Relaxed structures: CsCuCdSe2

One point defect at a time was put into CsCuCdSe2: Cu vacancy; Cd vacancy; Cs vacancy. The perfect cell has 30 atoms. Its lattice was held, and the atoms relaxed.

CsCuCdSe2 (C2/m), relaxed in r2SCAN:
{"group": "C2/m", "cell": {"a": 6.685, "b": 14.691, "c": 6.118, "beta": 90.0}, "sites": [["Cd", "4h", 0, 0.2499, 0.5], ["Cs", "4i", 0.2499, 0, 0.7598], ["Cu", "4e", 0.25, 0.25, 0], ["Se", "8j", 0.2498, 0.3569, 0.7337]]}

CsCuCdSe2 (C2/m), relaxed in PBEsol:
{"group": "C2/m", "cell": {"a": 6.547, "b": 14.365, "c": 6.057, "beta": 90.0}, "sites": [["Cd", "4h", 0, 0.25, 0.5], ["Cs", "4i", 0.25, 0, 0.7577], ["Cu", "4e", 0.25, 0.25, 0], ["Se", "8j", 0.2499, 0.3599, 0.7351]]}

A neutral Cu vacancy in CsCuCdSe2 (C2/m), 30-atom cell, spin-polarized, relaxed in r2SCAN:
{"group": "P-1", "cell": {"a": 9.061, "b": 10.127, "c": 10.127, "alpha": 92.99, "beta": 99.46, "gamma": 99.46}, "sites": [["Cd", "2i", 0.0008, 0.7492, 0.7584], ["Cd", "2i", 0.3192, 0.9242, 0.9338], ["Cd", "2i", 0.322, 0.4277, 0.4291], ["Cs", "2i", 0.0791, 0.1641, 0.6811], ["Cs", "2i", 0.2478, 0.4962, 0.9962], ["Cs", "2i", 0.4079, 0.837, 0.3323], ["Cu", "1g", 0, 0.5, 0.5], ["Cu", "2i", 0.3675, 0.1887, 0.1905], ["Cu", "2i", 0.3712, 0.6886, 0.6891], ["Se", "2i", 0.0807, 0.8035, 0.0189], ["Se", "2i", 0.0827, 0.5215, 0.3037], ["Se", "2i", 0.2463, 0.1584, 0.3697], ["Se", "2i", 0.2502, 0.8668, 0.6582], ["Se", "2i", 0.4297, 0.188, 0.9817], ["Se", "2i", 0.4355, 0.4803, 0.6909]]}

A neutral Cu vacancy in CsCuCdSe2 (C2/m), 30-atom cell, spin-polarized, relaxed in PBEsol:
{"group": "P-1", "cell": {"a": 8.919, "b": 9.95, "c": 9.95, "alpha": 92.42, "beta": 99.9, "gamma": 99.9}, "sites": [["Cd", "2i", 0.001, 0.2494, 0.2436], ["Cd", "2i", 0.321, 0.9242, 0.9311], ["Cd", "2i", 0.3232, 0.4268, 0.428], ["Cs", "2i", 0.0807, 0.1643, 0.679], ["Cs", "2i", 0.2471, 0.4995, 0.9971], ["Cs", "2i", 0.4089, 0.8372, 0.3319], ["Cu", "1g", 0, 0.5, 0.5], ["Cu", "2i", 0.3653, 0.6853, 0.686], ["Cu", "2i", 0.3685, 0.1898, 0.1902], ["Se", "2i", 0.0772, 0.809, 0.0202], ["Se", "2i", 0.0819, 0.5238, 0.3003], ["Se", "2i", 0.2486, 0.8686, 0.6533], ["Se", "2i", 0.2487, 0.1542, 0.3723], ["Se", "2i", 0.4301, 0.1919, 0.9785], ["Se", "2i", 0.4339, 0.4766, 0.694]]}

A neutral Cd vacancy in CsCuCdSe2 (C2/m), 30-atom cell, relaxed in r2SCAN:
{"group": "C2", "cell": {"a": 13.942, "b": 14.691, "c": 9.061, "beta": 103.81}, "sites": [["Cd", "2a", 0, 0.2532, 0], ["Cd", "4c", 0.1336, 0.7463, 0.2944], ["Cd", "4c", 0.1836, 0.254, 0.3498], ["Cs", "4c", 0.004, 0.0211, 0.2626], ["Cs", "4c", 0.1593, 0.4999, 0.5675], ["Cs", "4c", 0.1763, 0.4882, 0.0739], ["Cu", "4c", 0.0705, 0.7473, 0.6221], ["Cu", "4c", 0.0878, 0.2545, 0.6677], ["Cu", "4c", 0.1552, 0.726, 0.9049], ["Se", "4c", 0.0134, 0.3533, 0.2537], ["Se", "4c", 0.0186, 0.6327, 0.7563], ["Se", "4c", 0.0932, 0.8432, 0.0321], ["Se", "4c", 0.1572, 0.8613, 0.5417], ["Se", "4c", 0.1815, 0.1666, 0.0906], ["Se", "4c", 0.1935, 0.154, 0.6045]]}

A neutral Cd vacancy in CsCuCdSe2 (C2/m), 30-atom cell, relaxed in PBEsol:
{"group": "C2", "cell": {"a": 13.771, "b": 14.365, "c": 8.919, "beta": 104.38}, "sites": [["Cd", "2a", 0, 0.254, 0], ["Cd", "4c", 0.134, 0.7461, 0.2964], ["Cd", "4c", 0.1883, 0.2537, 0.3449], ["Cs", "4c", 0.0049, 0.0249, 0.2611], ["Cs", "4c", 0.1612, 0.4991, 0.571], ["Cs", "4c", 0.1774, 0.4873, 0.0788], ["Cu", "4c", 0.069, 0.7472, 0.6232], ["Cu", "4c", 0.0741, 0.2549, 0.6337], ["Cu", "4c", 0.1554, 0.7248, 0.908], ["Se", "4c", 0.016, 0.3544, 0.2586], ["Se", "4c", 0.0186, 0.6293, 0.7587], ["Se", "4c", 0.0937, 0.8452, 0.0334], ["Se", "4c", 0.1546, 0.8648, 0.5432], ["Se", "4c", 0.1813, 0.1639, 0.0839], ["Se", "4c", 0.1915, 0.1525, 0.5991]]}

A neutral Cs vacancy in CsCuCdSe2 (C2/m), 30-atom cell, relaxed in r2SCAN:
29
Lattice="-6.6846 0 6.1176 3.3423 -7.3454 6.1176 3.3423 7.3454 6.1176" pbc="T T T"
Cd -1.681 0.019 3.342
Se 0.148 1.534 4.569
Cu 3.34 -7.33 6.113
Cu -3.914 -0.005 6.066
Cu 3.34 -0.015 6.113
Cu 0.72 0.025 6.192
Cs 3.397 -3.673 7.626
Cs -0.103 3.673 7.572
Se -3.425 1.544 7.66
Se 0.22 -5.782 7.757
Se 0.22 -1.563 7.757
Se 3.191 1.525 7.788
Se 3.191 5.82 7.788
Cd -1.675 -0.069 8.917
Cd -5.011 -0.079 9.119
Cd 1.661 -0.019 9.46
Se -3.292 -5.79 10.554
Se -3.292 -1.555 10.554
Se -0.191 1.542 10.559
Se -0.191 5.803 10.559
Cs -0.161 -3.673 10.665
Se 3.49 -1.534 10.687
Cs -3.222 3.673 10.88
Cs 3.175 3.673 10.851
Cu -0.572 0.005 12.184
Cu 4.063 -0.025 12.31
Se -0.083 -1.544 13.777
Cd 1.668 0.069 15.035
Cd -1.669 0.079 15.237

A neutral Cs vacancy in CsCuCdSe2 (C2/m), 30-atom cell, relaxed in PBEsol:
29
Lattice="-6.5473 0 6.0572 3.2737 -7.1826 6.0572 3.2737 7.1826 6.0572" pbc="T T T"
Cd -1.674 0.036 3.334
Se 0.132 1.54 4.55
Cu -3.845 0.017 6.01
Cu 0.83 0.097 6.188
Cs -0.131 3.591 7.521
Cs 3.311 -3.591 7.563
Se -3.361 1.566 7.585
Se 0.215 -5.628 7.655
Se 0.215 -1.555 7.655
Se 3.074 1.499 7.677
Se 3.074 5.683 7.677
Cd -1.644 -0.068 8.817
Cd -4.932 -0.063 9.03
Cd 1.6 -0.036 9.391
Se -3.231 -5.605 10.415
Se -3.231 -1.578 10.415
Cs -0.156 -3.591 10.539
Se -0.207 1.546 10.478
Se -0.207 5.636 10.478
Se 3.406 -1.54 10.607
Cs 3.12 3.591 10.728
Cs -3.206 3.591 10.761
Cu -3.195 -7.138 12.088
Cu -3.195 -0.045 12.088
Cu -0.571 -0.017 12.067
Cu 4.104 -0.097 12.245
Se -0.087 -1.566 13.642
Cd 1.63 0.068 14.874
Cd -1.659 0.063 15.087
